Relaxed surfaces of As4S3 (Pnma)

Miller indices refer to the conventional cell with roughly a = 9.1 Å, b = 8.0 Å, c = 10.1 Å. A slab's termination, or an adsorbate's site, needn't be the most stable one. Unless it was free, the lattice is the bulk crystal's, which may come from another functional.

A (010) slab (32 As and 24 S atoms), relaxed in r2SCAN+rVV10:
56
Lattice="9.1485 0 0 0 10.1952 0 0 0 29.1826" pbc="T T F"
S 7.729 5.924 6.934
S 3.155 9.369 6.934
As 6.02 7.3 7.253
As 1.446 7.993 7.253
As 4.401 5.822 8.448
As 8.975 9.471 8.448
S 0.933 1.191 8.516
S 5.507 3.906 8.516
As 3.11 0.641 8.628
As 7.684 4.457 8.628
As 5.884 7.326 9.747
As 1.31 7.966 9.747
S 7.536 5.953 10.302
S 2.962 9.34 10.302
S 6.098 0.872 10.9
S 1.523 4.225 10.9
As 7.795 2.227 11.361
As 3.221 2.871 11.361
As 0.184 0.718 12.605
As 4.758 4.38 12.605
As 1.447 5.726 12.575
S 3.629 6.289 12.575
S 8.203 9.004 12.575
As 6.021 9.567 12.575
As 7.782 2.207 13.857
As 3.207 2.891 13.857
S 6.078 0.847 14.275
S 1.504 4.251 14.275
S 7.645 5.945 14.908
S 3.071 9.348 14.908
As 5.941 7.304 15.326
As 1.367 7.989 15.326
As 3.127 0.629 16.608
S 0.945 1.191 16.607
S 5.519 3.907 16.607
As 7.701 4.469 16.608
As 4.391 5.816 16.578
As 8.965 9.477 16.578
As 5.928 7.324 17.822
As 1.353 7.968 17.822
S 7.625 5.97 18.283
S 3.051 9.323 18.283
S 6.187 0.855 18.881
S 1.613 4.242 18.881
As 7.839 2.229 19.435
As 3.264 2.869 19.435
As 1.464 5.738 20.555
As 6.039 9.555 20.555
As 0.173 0.725 20.735
As 4.747 4.373 20.735
S 3.642 6.289 20.667
S 8.216 9.004 20.667
As 7.702 2.202 21.929
As 3.128 2.895 21.929
S 5.993 0.827 22.248
S 1.419 4.271 22.248

A (031) slab (64 As and 48 S atoms), relaxed in r2SCAN+rVV10 with the first 40 atoms held:
112
Lattice="9.1485 0 0 0 31.6019 0 0 0 25.6817" pbc="T T F"
As 7.706 4.848 10.765
As 6.017 20.649 10.765
S 1.514 15.022 11.048
S 3.06 30.823 11.048
As 4.391 6.145 11.102
As 0.183 21.946 11.102
As 8.966 9.656 12.015
As 4.757 25.457 12.015
S 6.088 0.779 12.069
S 7.634 16.58 12.069
As 3.132 10.953 12.352
As 1.443 26.754 12.352
S 0.949 11.502 12.495
S 3.625 27.303 12.495
As 5.931 7.285 12.689
As 7.792 23.086 12.689
As 7.792 1.98 12.836
S 7.634 5.863 12.774
As 1.357 7.888 12.846
As 5.931 17.781 12.836
S 6.088 21.664 12.774
As 3.217 23.689 12.846
S 1.514 4.004 12.908
S 3.06 19.805 12.908
As 3.217 2.583 12.993
As 1.357 18.384 12.993
S 5.523 14.167 13.187
S 8.199 29.968 13.187
As 7.706 14.715 13.33
As 6.017 30.516 13.33
S 3.06 9.088 13.612
S 1.514 24.889 13.612
As 0.183 0.212 13.667
As 4.391 16.013 13.667
As 4.757 3.722 14.579
S 6.088 10.647 14.634
As 8.966 19.523 14.579
S 7.634 26.448 14.634
As 1.443 5.019 14.917
As 3.132 20.82 14.917
S 6.014 12.631 6.914
S 7.709 28.432 6.914
As 7.7 13.877 7.635
As 6.023 29.678 7.635
S 3.146 0.103 7.791
As 3.143 14.499 7.808
S 1.428 15.904 7.791
As 1.431 30.3 7.808
S 8.211 10.273 7.972
S 5.512 26.074 7.972
As 6.029 10.77 8.16
As 7.694 26.571 8.16
As 0.148 12.139 8.444
As 4.426 27.94 8.444
As 4.706 15.638 9.385
As 9.017 31.439 9.385
S 7.648 6.707 9.513
S 6.074 22.508 9.513
As 3.174 1.092 9.799
As 1.401 16.893 9.799
S 1.002 1.667 9.896
S 3.572 17.468 9.896
As 7.767 13.241 10.052
As 5.955 29.042 10.052
S 6.108 11.772 10.172
As 3.207 13.848 10.22
S 7.614 27.573 10.172
As 1.367 29.649 10.22
As 5.948 7.91 10.271
S 3.051 9.941 10.346
As 7.775 23.711 10.271
S 1.523 25.742 10.346
As 1.351 8.515 10.423
As 3.223 24.316 10.423
S 5.526 4.305 10.614
S 8.197 20.105 10.614
S 3.623 5.563 15.067
S 0.951 21.364 15.067
As 7.797 1.353 15.259
S 7.625 15.727 15.336
As 5.925 17.154 15.259
S 6.098 31.528 15.336
As 3.201 1.957 15.41
As 1.373 17.758 15.41
As 7.781 11.82 15.462
S 1.534 13.896 15.51
As 5.941 27.621 15.462
S 3.04 29.697 15.51
As 3.193 12.427 15.629
As 1.381 28.228 15.629
S 8.146 8.2 15.786
S 5.577 24.001 15.786
As 5.975 8.775 15.882
As 7.748 24.576 15.882
S 1.5 3.16 16.168
S 3.074 18.961 16.168
As 0.132 10.03 16.297
As 4.443 25.831 16.297
As 4.723 13.529 17.238
As 9 29.33 17.238
As 1.455 14.899 17.521
As 3.12 30.7 17.521
S 3.636 15.396 17.709
S 0.938 31.197 17.709
S 6.002 9.764 17.891
As 7.717 11.17 17.874
S 7.72 25.565 17.891
As 6.006 26.971 17.874
As 3.126 11.791 18.047
As 1.449 27.592 18.047
S 1.439 13.037 18.767
S 3.135 28.838 18.767

A (011) slab (32 As and 24 S atoms), relaxed in r2SCAN+rVV10:
56
Lattice="9.1485 0 0 0 12.9283 0 0 0 24.8619" pbc="T T F"
S 8.19 2.786 6.929
S 6.055 5.429 6.913
S 5.533 9.25 6.929
S 7.668 11.893 6.913
As 6.021 3.225 7.308
As 7.702 9.689 7.308
As 0.174 4.278 8.105
As 7.768 6.23 8.071
As 4.401 10.742 8.105
As 5.955 12.694 8.071
As 1.392 0.245 8.487
As 3.182 6.709 8.487
S 3.086 1.573 9.027
S 1.488 8.037 9.027
S 6.113 3.335 9.556
S 7.61 9.799 9.556
As 7.809 4.683 10.029
As 5.913 11.147 10.029
As 8.966 0.652 10.369
As 4.756 7.116 10.369
As 3.222 5.165 10.453
As 1.352 11.629 10.453
As 3.113 1.699 11.275
As 1.461 8.163 11.275
S 0.926 2.149 11.573
S 3.649 8.613 11.573
S 1.546 5.951 11.679
S 3.029 12.416 11.679
S 6.12 0.513 13.183
S 7.603 6.977 13.183
S 5.5 4.315 13.289
S 8.223 10.779 13.289
As 7.688 4.766 13.587
As 6.035 11.23 13.587
As 7.796 1.299 14.409
As 5.926 7.763 14.409
As 4.392 5.812 14.493
As 0.182 12.276 14.493
As 3.235 1.781 14.833
As 1.339 8.245 14.833
S 1.538 3.129 15.306
S 3.036 9.593 15.306
S 7.66 4.891 15.835
S 6.063 11.355 15.835
As 5.967 6.219 16.375
As 7.756 12.684 16.375
As 3.193 0.234 16.791
As 4.748 2.186 16.757
As 1.381 6.698 16.791
As 8.975 8.65 16.757
As 1.447 3.239 17.554
As 3.127 9.703 17.554
S 1.481 1.035 17.949
S 3.616 3.678 17.933
S 3.094 7.499 17.949
S 0.958 10.142 17.933

A (012) slab (48 As and 36 S atoms), relaxed in r2SCAN+rVV10 with the first 52 atoms held:
84
Lattice="9.1485 0 0 0 18.8874 0 0 0 30.8723" pbc="T T F"
As 8.966 1.276 11.599
S 6.088 4.074 11.727
As 7.706 10.79 11.708
As 3.217 7.615 11.806
S 7.634 13.015 12.049
S 3.06 18.662 12.386
As 7.792 5.175 12.63
As 3.132 2 12.727
S 1.514 8.716 12.708
As 4.391 11.514 12.837
S 0.949 2.306 13.204
As 3.217 5.511 13.154
As 5.931 13.376 13.427
S 8.199 16.582 13.377
As 4.757 7.374 13.744
S 7.634 10.171 13.873
As 6.017 16.888 13.854
As 1.357 13.712 13.951
S 6.088 0.225 14.195
S 1.514 5.872 14.532
As 5.931 11.273 14.775
As 1.443 8.097 14.873
S 3.06 14.814 14.854
As 0.183 17.611 14.982
As 1.357 11.609 15.3
S 3.625 8.403 15.35
S 5.523 3.792 15.522
As 7.792 0.586 15.572
As 8.966 13.471 15.89
As 7.706 4.098 16
S 6.088 16.269 16.018
As 3.217 0.922 16.097
S 7.634 6.323 16.34
S 3.06 11.97 16.678
As 7.792 17.371 16.921
S 1.514 2.024 17
As 3.132 14.195 17.018
As 4.391 4.822 17.128
As 3.217 17.707 17.445
S 0.949 14.501 17.496
As 5.931 6.684 17.718
S 8.199 9.89 17.668
As 4.757 0.682 18.035
As 6.017 10.196 18.145
S 7.634 3.479 18.164
As 1.357 7.02 18.242
S 6.088 12.421 18.486
S 1.514 18.068 18.823
As 5.931 4.581 19.067
S 3.06 8.122 19.145
As 1.443 1.405 19.164
As 0.183 10.919 19.274
S 5.492 17.111 6.905
As 7.661 17.338 7.412
S 7.665 0.65 7.846
As 4.396 18.092 8.55
S 8.202 4.381 9.085
As 5.976 1 9.238
S 7.596 16.62 9.53
As 6.031 4.684 9.564
As 1.359 1.514 9.66
S 6.073 6.897 9.9
As 5.923 17.721 10.477
S 3.053 2.62 10.569
As 0.174 5.408 10.692
As 1.355 18.297 11.01
S 5.526 10.492 11.231
As 7.773 7.273 11.273
S 3.622 1.703 19.641
As 1.376 4.923 19.6
As 7.794 12.786 19.862
As 8.975 6.788 20.181
S 6.095 9.575 20.303
As 3.226 13.361 20.395
S 3.076 5.298 20.973
As 7.79 10.681 21.212
As 3.118 7.512 21.309
S 1.553 14.462 21.342
As 3.172 11.196 21.634
S 0.947 7.815 21.788
As 4.753 12.991 22.322
S 1.483 11.545 23.027
As 1.487 13.745 23.46
S 3.657 13.972 23.967

A (111) slab (48 As and 36 S atoms), relaxed in r2SCAN+rVV10:
84
Lattice="12.1199 0 0 5.2144 11.8301 0 0 0 29.1695" pbc="T T F"
As 8.398 2.026 6.845
S 11.325 9.134 7.422
As 6.421 3.348 7.587
As 12.323 7.227 7.934
S 3.804 8.405 8.028
S 9.953 2.721 8.247
As 6.733 1.025 8.392
S 2.758 4.733 8.365
As 15.071 10.416 8.377
As 1.641 2.808 8.619
S 6.523 10.117 9.122
S 7.268 4.536 9.244
As 17.076 11.681 9.154
As 10.221 9.77 9.268
As 5.471 8.172 9.514
S 3.268 1.604 9.6
As 10.731 6.271 9.6
S 9.164 7.834 9.681
As 8.878 3.258 10.154
As 3.698 5.162 10.33
S 7.683 1.356 10.361
As 12.743 7.504 10.372
S 12.63 3.37 10.478
S 11.909 9.525 10.743
As 15.458 10.734 10.803
As 4.056 2.872 11.238
S 4.348 8.837 11.352
As 2.031 4.157 11.892
As 8.336 10.685 12.143
S 6.21 6.085 12.61
As 1.162 0.201 12.874
As 7.186 4.172 13.171
S 10.698 5.355 13.216
S 9.593 1.652 13.452
As 9.842 7.375 13.545
S 9.933 11.446 13.483
As 6.718 9.746 13.795
As 13.636 11.589 13.779
As 5.017 6.729 14.405
S 13.384 7.053 14.412
As 11.813 8.622 14.403
S 2.05 1.466 14.465
S 15.284 10.364 14.704
As 5.521 3.208 14.766
S 3.95 4.777 14.757
As 12.318 5.101 14.764
As 3.699 0.241 15.39
As 10.617 2.084 15.375
As 7.492 4.455 15.624
S 7.401 0.384 15.687
S 7.742 10.178 15.717
S 6.637 6.475 15.954
As 10.148 7.658 15.998
As 16.172 11.629 16.296
S 11.124 5.746 16.56
As 8.998 1.145 17.027
As 15.304 7.673 17.278
S 12.986 2.993 17.817
As 13.278 8.958 17.931
As 1.876 1.096 18.366
S 5.425 2.306 18.426
S 4.704 8.46 18.691
As 4.591 4.326 18.798
As 13.636 6.668 18.84
S 9.651 10.474 18.809
As 8.457 8.572 19.015
S 8.17 3.996 19.489
As 6.604 5.56 19.57
S 14.066 10.226 19.569
As 11.863 3.658 19.655
As 7.113 2.061 19.902
S 10.066 7.294 19.925
As 0.259 0.149 20.015
S 10.811 1.713 20.048
As 15.693 9.022 20.551
As 2.263 1.415 20.793
S 14.576 7.097 20.804
As 10.601 10.805 20.777
S 7.382 9.109 20.922
S 13.53 3.425 21.142
As 5.011 4.603 21.235
As 10.914 8.482 21.582
S 6.01 2.696 21.748
As 8.936 9.804 22.324

A (001) slab (32 As and 24 S atoms), relaxed in r2SCAN+rVV10:
56
Lattice="7.9497 0 0 0 9.1485 0 0 0 36.6145" pbc="T T F"
S 5.962 5.526 6.858
As 5.962 7.692 7.424
As 5.962 4.417 8.765
S 4.277 7.65 8.898
S 7.648 7.65 8.898
As 4.713 5.96 10.265
As 7.211 5.96 10.265
As 4.709 1.393 10.9
As 7.215 1.393 10.9
S 1.987 8.224 12.048
S 4.272 3.059 12.3
S 7.652 3.059 12.3
As 5.962 8.972 12.364
As 1.987 6.04 12.597
As 5.962 3.104 13.785
As 1.987 0.189 13.964
S 0.297 6.095 14.081
S 3.678 6.095 14.081
S 5.962 0.909 14.297
As 0.738 7.786 15.451
As 3.237 7.786 15.451
As 0.738 3.22 16.064
As 3.237 3.22 16.064
S 5.962 5.523 17.141
S 0.298 1.517 17.418
S 3.677 1.517 17.418
As 1.987 4.758 17.567
As 5.962 7.705 17.708
As 1.987 1.443 18.906
As 5.962 4.39 19.047
S 4.273 7.632 19.197
S 7.652 7.632 19.197
S 1.987 3.625 19.473
As 4.713 5.929 20.55
As 7.211 5.929 20.55
As 4.713 1.363 21.164
As 7.212 1.363 21.164
S 1.987 8.239 22.317
S 4.272 3.054 22.533
S 7.653 3.054 22.533
As 5.962 8.959 22.65
As 1.987 6.044 22.829
As 5.962 3.108 24.018
As 1.987 0.176 24.251
S 0.297 6.089 24.315
S 3.677 6.089 24.315
S 5.962 0.925 24.567
As 0.735 7.755 25.714
As 3.24 7.755 25.714
As 0.738 3.188 26.35
As 3.237 3.188 26.35
S 0.302 1.498 27.716
S 3.673 1.498 27.716
As 1.987 4.732 27.85
As 1.987 1.456 29.191
S 1.987 3.622 29.757

A (112) slab (48 As and 36 S atoms), relaxed in r2SCAN+rVV10 with the first 44 atoms held:
84
Lattice="12.1199 0 0 -1.6912 15.7472 0 0 0 28.4579" pbc="T T F"
S 0.493 4.56 11.514
As 1.456 15.482 11.518
As 10.734 7.528 11.587
As 3.706 6.275 11.834
As 2.927 11.871 11.798
As 4.049 3.815 11.953
S 9.16 9.003 12.111
As 5.429 9.346 12.184
As 10.214 10.974 12.389
S 6.483 11.317 12.462
As 1.166 0.759 12.62
As -0.183 14.045 12.739
As 0.596 8.449 12.775
As 4.909 12.792 12.986
S 4.721 0.014 13.059
As 2.067 4.838 13.055
As 8.453 0.03 13.409
S 9.614 1.93 13.748
S -0.258 10.25 13.748
S 8.409 14.32 13.904
S 4.267 9.374 14.113
As 3.27 11.355 14.207
As 7.159 4.392 14.251
S 6.162 6.373 14.345
S 2.02 1.428 14.554
S 10.687 5.497 14.71
S 0.814 13.818 14.71
As 1.976 15.717 15.049
As 8.361 10.909 15.403
S 5.707 15.733 15.399
As 5.52 2.955 15.472
As 10.611 1.702 15.719
As 9.833 7.298 15.683
As 9.263 14.989 15.838
S 3.946 4.43 15.996
As 0.215 4.773 16.069
As 5 6.401 16.274
S 1.268 6.744 16.347
As 6.38 11.933 16.505
As 6.723 9.472 16.624
As 7.502 3.876 16.66
As 8.973 0.265 16.94
As -0.306 8.219 16.871
S 9.936 11.188 16.944
S 8.883 14.612 6.917
As 8.362 4.339 7.613
As 9.819 0.682 7.911
As 10.468 13.79 8.272
S -0.487 15.682 8.593
As 6.41 5.418 8.721
As 6.661 2.955 8.782
As 11.836 1.487 9.128
S 9.925 4.532 9.158
As 1.557 4.605 9.535
S 2.71 6.497 9.862
S 3.188 3.139 10.026
S 9.315 13.839 10.196
As 10.118 0.117 10.313
As 0.25 8.971 10.365
S -0.739 10.951 10.467
S 7.278 6.029 10.657
S 7.605 2.655 10.756
S 3.789 10.077 10.827
As 8.851 4.498 11.138
As 1.577 11.25 17.32
S 6.64 5.67 17.631
S 2.824 13.092 17.702
S 3.151 9.719 17.801
S 11.168 4.796 17.99
As 10.179 6.776 18.093
As 0.311 15.63 18.144
S 1.114 1.908 18.262
S 7.241 12.608 18.432
S 7.718 9.251 18.596
As 8.871 11.143 18.923
S 0.504 11.215 19.3
As -1.407 14.26 19.33
As 4.019 10.329 19.737
As 3.768 12.792 19.676
S 10.916 0.065 19.865
As -0.04 1.957 20.186
As 0.61 15.065 20.547
As 2.067 11.408 20.845
S 1.545 1.136 21.541

A (102) slab (48 As and 36 S atoms), relaxed in r2SCAN+rVV10:
84
Lattice="7.9497 0 0 0 20.9457 0 0 0 28.3626" pbc="T T F"
S 5.962 20.835 6.879
As 1.987 10.641 7.667
As 5.962 18.952 8.025
S 1.987 12.792 8.307
As 5.962 1.536 8.401
As 4.72 15.285 8.386
As 7.205 15.285 8.386
S 0.298 9.921 8.948
S 3.677 9.921 8.948
As 5.962 13.201 8.911
As 0.736 6.385 9.249
As 3.239 6.385 9.249
S 0.292 4.253 9.646
S 3.683 4.253 9.646
S 4.278 0.781 9.685
S 7.647 0.781 9.685
As 4.714 19.593 10.079
As 7.211 19.593 10.079
S 4.265 16.062 10.401
S 7.66 16.062 10.401
As 1.987 12.762 10.522
As 1.987 3.485 10.902
As 0.74 10.664 10.992
As 3.235 10.664 10.992
S 5.962 13.22 11.124
As 1.987 7.036 11.296
S 5.962 7.887 11.4
As 5.962 15.387 11.725
As 1.987 18.531 12.144
S 1.987 5.137 12.44
As 5.962 5.965 12.501
S 1.987 20.705 12.729
As 4.714 2.291 12.874
As 7.211 2.291 12.874
As 5.962 9.507 12.964
As 5.962 0.21 13.415
S 0.297 17.854 13.465
S 3.678 17.854 13.465
As 0.738 14.377 13.799
As 3.237 14.377 13.799
S 0.298 12.228 14.137
S 3.677 12.228 14.137
S 4.273 8.717 14.225
S 7.651 8.717 14.225
As 4.712 6.568 14.563
As 7.212 6.568 14.563
S 4.271 3.092 14.898
S 7.653 3.092 14.898
As 1.987 20.736 14.947
As 1.987 11.438 15.399
As 0.739 18.654 15.488
As 3.236 18.654 15.488
S 5.962 0.241 15.633
As 1.987 14.981 15.862
S 5.962 15.809 15.922
As 5.962 2.415 16.219
As 1.987 5.558 16.638
S 1.987 13.058 16.963
As 5.962 13.91 17.066
S 1.987 7.725 17.238
As 4.715 10.281 17.371
As 7.21 10.281 17.371
As 5.962 17.46 17.46
As 5.962 8.183 17.841
S 0.29 4.884 17.961
S 3.685 4.884 17.961
As 0.739 1.353 18.284
As 3.236 1.353 18.284
S 4.267 16.693 18.717
S 7.658 16.693 18.717
S 0.303 20.164 18.678
S 3.672 20.164 18.678
As 4.711 14.561 19.113
As 7.213 14.561 19.113
S 4.273 11.025 19.415
S 7.652 11.025 19.415
As 1.987 7.745 19.451
As 0.745 5.661 19.977
As 3.23 5.661 19.977
As 1.987 19.41 19.961
S 5.962 8.154 20.056
As 1.987 1.994 20.338
As 5.962 10.305 20.696
S 1.987 0.11 21.484

A (110) slab (32 As and 24 S atoms), relaxed in r2SCAN+rVV10 with the first 20 atoms held:
56
Lattice="10.1952 0 0 0 12.1199 0 0 0 26.4448" pbc="T T F"
S 9.312 2.184 10.954
As 9.59 10.573 11.168
As 2.237 8.414 11.39
As 7.958 5.397 12.055
As 0.605 3.238 12.276
S 0.883 11.627 12.49
S 9.023 8.926 12.6
S 4.215 5.958 12.941
As 5.833 2.287 13.102
As 7.335 0.306 13.169
As 0.735 8.071 13.342
As 2.237 10.053 13.275
S 9.312 4.4 13.504
S 3.926 1.433 13.845
S 5.98 10.851 13.955
As 5.703 7.12 14.169
As 2.86 4.961 14.39
As 7.335 1.944 15.055
As 4.492 11.905 15.276
S 4.215 8.174 15.491
S 4.245 0.722 6.892
As 7.292 7.156 7.035
As 5.788 9.145 7.016
S 5.951 5.589 7.818
S 3.899 8.284 7.77
As 5.739 1.818 8.144
As 2.835 11.896 8.313
As 7.327 8.775 8.918
As 4.492 6.638 9.172
S 4.294 2.936 9.447
S 6.236 0.163 9.588
S 0.882 9.416 9.943
As 9.47 5.741 10.116
As 2.872 1.414 10.198
As 7.961 3.757 10.171
As 4.289 11.497 10.297
S 5.999 7.795 10.388
S 1.178 4.876 10.842
S 6.276 5.482 15.603
S 0.902 2.564 16.057
As 9.386 10.981 16.148
As 7.969 8.945 16.247
As 4.372 4.617 16.328
As 2.863 6.601 16.273
S 5.98 0.943 16.502
S 1.138 10.195 16.857
S 9.391 7.422 16.998
As 9.59 3.72 17.273
As 2.23 1.584 17.527
As 7.933 10.582 18.131
As 0.642 8.541 18.301
S 0.853 4.769 18.627
S 8.997 2.074 18.675
As 0.69 1.213 19.429
As 2.194 3.203 19.41
S 9.343 9.637 19.553

A (210) slab (48 As and 36 S atoms), relaxed in r2SCAN+rVV10:
84
Lattice="10.1952 0 0 0 18.3435 0 0 0 26.8164" pbc="T T F"
S 1.075 6.116 6.951
S 4.023 15.288 6.951
As 9.687 7.569 7.575
As 5.606 16.741 7.575
As 9.525 2.726 8.07
As 5.768 11.898 8.07
S 4.273 0.011 8.363
S 0.825 9.183 8.363
As 2.416 5.899 8.698
As 2.681 15.07 8.698
As 7.992 0.935 8.888
As 7.3 10.107 8.888
S 1.17 2.314 9.218
S 3.927 11.486 9.218
S 9.132 6.617 9.537
S 6.161 15.788 9.537
As 2.229 8.16 9.74
As 2.869 17.331 9.74
As 7.89 3.213 9.865
As 7.403 12.385 9.865
S 6.027 9.051 10.351
S 9.266 18.223 10.351
As 0.855 6.274 10.596
As 4.243 15.446 10.596
S 4.139 3.86 11.075
S 0.959 13.032 11.075
As 0.486 1.433 11.166
As 4.611 10.605 11.166
S 9.144 3 11.674
As 5.671 5.39 11.676
S 6.149 12.172 11.674
As 9.621 14.562 11.676
As 5.835 0.497 12.102
As 9.458 9.669 12.102
S 4.25 6.95 12.452
S 0.848 16.122 12.452
As 2.806 3.617 12.829
As 2.292 12.789 12.829
As 7.998 7.845 12.958
As 7.295 17.017 12.958
S 3.936 0.099 13.175
S 1.161 9.271 13.175
S 6.259 4.463 13.641
S 9.034 13.635 13.641
As 2.9 5.89 13.858
As 2.198 15.061 13.858
As 7.39 0.946 13.988
As 7.903 10.117 13.988
S 9.347 6.784 14.364
S 5.946 15.956 14.364
As 4.361 4.066 14.715
As 0.737 13.238 14.715
S 1.051 1.563 15.142
As 0.574 8.344 15.141
S 4.046 10.735 15.142
As 4.524 17.516 15.141
S 6.057 0.703 15.741
As 9.709 3.129 15.65
S 9.236 9.874 15.741
As 5.584 12.301 15.65
As 5.953 7.46 16.221
As 9.34 16.632 16.221
S 0.929 4.683 16.466
S 4.168 13.855 16.466
As 2.305 1.35 16.951
As 2.792 10.521 16.951
As 7.326 5.575 17.077
As 7.967 14.746 17.077
S 4.035 7.118 17.28
S 1.063 16.289 17.28
S 9.025 2.248 17.599
S 6.268 11.42 17.599
As 2.203 3.628 17.928
As 2.895 12.8 17.928
As 7.514 7.836 18.118
As 7.779 17.008 18.118
S 5.923 4.552 18.454
S 9.37 13.723 18.454
As 0.67 1.837 18.746
As 4.427 11.009 18.746
As 4.59 6.165 19.241
As 0.508 15.337 19.241
S 6.172 7.618 19.865
S 9.121 16.79 19.865

A (101) slab (32 As and 24 S atoms), relaxed in r2SCAN+rVV10:
56
Lattice="7.9497 0 0 0 13.6981 0 0 0 26.4233" pbc="T T F"
S 0.289 13.019 6.837
S 3.686 13.019 6.837
As 1.987 6.002 7.068
As 0.737 1.463 7.174
As 3.238 1.463 7.174
As 1.987 11.892 7.761
S 0.299 4.919 8.063
S 3.676 4.919 8.063
S 1.987 7.849 8.344
As 5.962 8.001 9.197
As 1.987 1.395 9.322
As 4.721 10.15 9.326
As 7.203 10.15 9.326
S 5.962 2.255 9.737
S 1.987 12.921 9.769
As 5.962 0.081 10.16
As 0.74 4.991 10.236
As 3.235 4.991 10.236
As 1.987 7.133 10.443
S 5.962 7.346 11.312
S 4.267 10.284 11.485
S 7.658 10.284 11.485
As 5.962 3.282 11.741
As 4.713 13.686 12.307
As 7.212 13.686 12.307
As 5.962 9.233 12.535
S 4.274 2.129 12.683
S 7.651 2.129 12.683
S 0.299 5.459 13.74
S 3.676 5.459 13.74
As 1.987 12.054 13.888
As 0.738 7.601 14.116
As 3.237 7.601 14.116
As 1.987 4.306 14.682
S 0.292 11.002 14.939
S 3.683 11.002 14.939
S 1.987 0.242 15.111
As 5.962 0.456 15.981
As 4.715 2.598 16.187
As 7.209 2.598 16.187
As 1.987 7.508 16.263
S 1.987 5.333 16.686
S 5.962 8.366 16.654
As 5.962 6.193 17.102
As 0.747 11.136 17.097
As 3.228 11.136 17.097
As 1.987 13.285 17.226
S 5.962 13.437 18.079
S 4.273 2.669 18.361
S 7.651 2.669 18.361
As 5.962 9.394 18.662
As 4.712 6.125 19.249
As 7.213 6.125 19.249
As 5.962 1.586 19.355
S 4.264 8.267 19.587
S 7.661 8.267 19.587

A (100) slab (32 As and 24 S atoms), relaxed in r2SCAN+rVV10:
56
Lattice="7.9497 0 0 0 10.1952 0 0 0 32.5425" pbc="T T F"
As 5.962 0.61 6.936
S 5.962 8.947 8.119
As 4.721 2.177 8.415
As 7.204 2.177 8.415
As 1.987 4.498 8.497
S 0.292 5.954 8.565
S 3.683 5.954 8.565
S 4.27 0.886 10.147
S 7.655 0.886 10.147
As 0.74 7.297 10.268
As 3.234 7.297 10.268
As 5.962 9.597 10.269
S 1.987 3.892 10.669
As 5.962 4.368 11.521
As 1.987 5.794 11.808
S 5.962 6.273 12.653
As 1.987 0.608 13.136
As 4.713 2.867 13.059
As 7.211 2.867 13.059
S 0.299 9.317 13.196
S 3.676 9.317 13.196
S 4.274 4.216 14.765
S 7.651 4.216 14.765
As 5.962 5.704 14.834
As 0.739 7.954 14.892
As 3.236 7.954 14.892
S 1.987 1.167 15.32
As 5.962 0.748 16.102
As 1.987 9.447 16.44
S 5.962 9.029 17.222
As 4.713 2.241 17.651
As 7.211 2.241 17.651
As 1.987 4.491 17.709
S 0.299 5.98 17.777
S 3.676 5.98 17.777
S 4.274 0.878 19.346
S 7.651 0.878 19.346
As 5.962 9.587 19.406
As 0.738 7.328 19.483
As 3.237 7.328 19.483
S 1.987 3.922 19.89
As 5.962 4.401 20.734
As 1.987 5.827 21.021
S 5.962 6.304 21.874
As 1.987 0.598 22.273
As 4.715 2.898 22.274
As 7.209 2.898 22.274
S 0.295 9.309 22.396
S 3.68 9.309 22.396
S 4.267 4.241 23.978
S 7.658 4.241 23.978
As 5.962 5.697 24.046
As 0.746 8.018 24.128
As 3.229 8.018 24.128
S 1.987 1.248 24.423
As 1.987 9.585 25.606

A (201) slab (48 As and 36 S atoms), relaxed in r2SCAN+rVV10 with the first 40 atoms held:
84
Lattice="7.9497 0 0 0 22.3487 0 0 0 28.8206" pbc="T T F"
S 1.987 0.681 11.72
S 0.298 6.076 11.999
S 3.676 6.076 11.999
As 5.962 10.032 11.997
As 1.987 4.689 12.543
As 5.962 0.596 12.598
As 0.738 19.752 12.744
As 3.237 19.752 12.744
As 0.738 8.009 12.999
As 3.237 8.009 12.999
As 4.713 14.339 13.133
As 7.211 14.339 13.133
As 4.713 2.597 13.388
As 7.211 2.597 13.388
As 1.987 21.753 13.534
As 5.962 17.659 13.589
As 1.987 12.317 14.134
S 4.273 16.272 14.132
S 7.651 16.272 14.132
S 5.962 21.668 14.412
S 1.987 5.066 14.766
S 0.298 10.989 14.809
S 3.676 10.989 14.809
As 1.987 7.269 15.018
As 5.962 5.778 15.287
S 4.273 2.058 15.496
S 7.651 2.058 15.496
S 5.962 7.981 15.539
S 1.987 13.728 15.894
As 5.962 0.73 16.171
S 0.298 19.123 16.173
S 3.676 19.123 16.173
As 1.987 17.736 16.717
As 5.962 13.643 16.772
As 0.738 10.45 16.917
As 3.237 10.45 16.917
As 0.738 21.056 17.172
As 3.237 21.056 17.172
As 4.713 5.038 17.306
As 7.211 5.038 17.306
As 5.962 2.203 6.882
S 5.962 4.382 7.206
S 0.289 15.373 7.734
S 3.686 15.373 7.734
As 1.987 14.022 8.276
As 5.962 9.765 8.461
As 0.735 17.311 8.71
As 3.24 17.311 8.71
As 4.722 1.382 8.877
As 7.202 1.382 8.877
As 4.721 11.802 9.166
As 7.204 11.802 9.166
As 5.962 4.667 9.428
S 4.27 3.268 9.926
S 7.654 3.268 9.926
As 1.987 21.603 9.978
S 5.962 8.556 10.303
S 1.987 14.392 10.501
S 0.295 20.29 10.636
S 3.68 20.29 10.636
As 1.987 16.596 10.734
As 5.962 15.081 11.115
S 4.27 11.337 11.275
S 7.655 11.337 11.275
S 5.962 17.282 11.366
As 1.987 12.449 17.698
As 4.717 15.609 17.658
As 7.207 15.609 17.658
As 5.962 8.322 17.773
As 1.987 2.989 18.333
S 4.268 6.962 18.311
S 7.657 6.962 18.311
S 5.962 12.303 18.536
S 1.987 18.102 18.936
S 0.294 1.68 19.05
S 3.681 1.68 19.05
As 1.987 20.294 19.184
S 4.269 14.988 19.735
S 7.655 14.988 19.735
S 1.987 4.44 20.045
As 5.962 13.655 20.33
As 0.744 1.19 21.152
As 3.231 1.19 21.152
As 1.987 3.216 21.874
